Relaxed structures: Fm-3m Ni(110) on Pnma NiSi(001)

2 cells of Ni(110) on 1 of NiSi(001), with [001] along [010]; the film is strained by +4.1% and −4.0% in the plane and −0.1% along its normal. The learned potential PET-MAD placed the film on the substrate, for up to three pairs of terminations. DFT then relaxed up to 6 Å on each side of the interface, with the rest of the substrate held and the rest of the film rigid, and the same atoms of each slab alone.

The interface (Ni30Si10), relaxed in r2SCAN+rVV10:
40
Lattice="3.3285 0 0 0 5.109 0 0 0 38.4" pbc="T T F"
Si 2.498 0.936 6.687
Ni 0.832 2.421 7.104
Ni 0.833 5.022 7.766
Si 2.496 3.463 8.242
Si 0.832 1.612 9.259
Ni 2.496 0.024 9.814
Ni 2.496 2.599 10.475
Si 0.833 4.193 11.071
Si 2.496 0.914 11.986
Ni 0.832 2.513 12.574
Ni 0.832 5.068 13.257
Si 2.496 3.469 13.845
Si 0.831 1.628 14.782
Ni 2.496 0.027 15.338
Ni 2.495 2.571 16.038
Si 0.831 4.155 16.617
Si 2.495 0.899 17.59
Ni 0.83 2.466 18.132
Ni 0.831 4.991 18.688
Si 2.494 2.976 19.635
Ni 0.828 1.491 20.585
Ni 0.829 4.017 20.77
Ni 2.494 0.187 21.913
Ni 2.492 2.7 21.971
Ni 0.828 1.428 23.135
Ni 0.828 3.99 23.18
Ni 2.494 0.154 24.391
Ni 2.492 2.702 24.412
Ni 0.828 1.422 25.625
Ni 0.828 3.98 25.634
Ni 2.493 0.146 26.863
Ni 2.493 2.7 26.863
Ni 0.828 1.423 28.089
Ni 0.828 3.978 28.089
Ni 2.493 0.146 29.315
Ni 2.493 2.7 29.315
Ni 0.828 1.423 30.541
Ni 0.828 3.978 30.541
Ni 2.493 0.146 31.767
Ni 2.493 2.7 31.767

The strained slab of Fm-3m Ni(110) alone (Ni20), relaxed in r2SCAN+rVV10:
20
Lattice="3.3285 0 0 0 5.109 0 0 0 25.6" pbc="T T F"
Ni 0.828 1.417 7.325
Ni 0.828 3.971 7.325
Ni 2.497 0.139 8.458
Ni 2.497 2.694 8.458
Ni 0.827 1.417 9.716
Ni 0.827 3.971 9.716
Ni 2.488 0.139 10.953
Ni 2.488 2.694 10.953
Ni 0.827 1.417 12.175
Ni 0.827 3.971 12.175
Ni 2.492 0.139 13.413
Ni 2.492 2.694 13.413
Ni 0.828 1.417 14.639
Ni 0.828 3.971 14.639
Ni 2.492 0.139 15.865
Ni 2.492 2.694 15.865
Ni 0.828 1.417 17.09
Ni 0.828 3.971 17.09
Ni 2.492 0.139 18.316
Ni 2.492 2.694 18.316
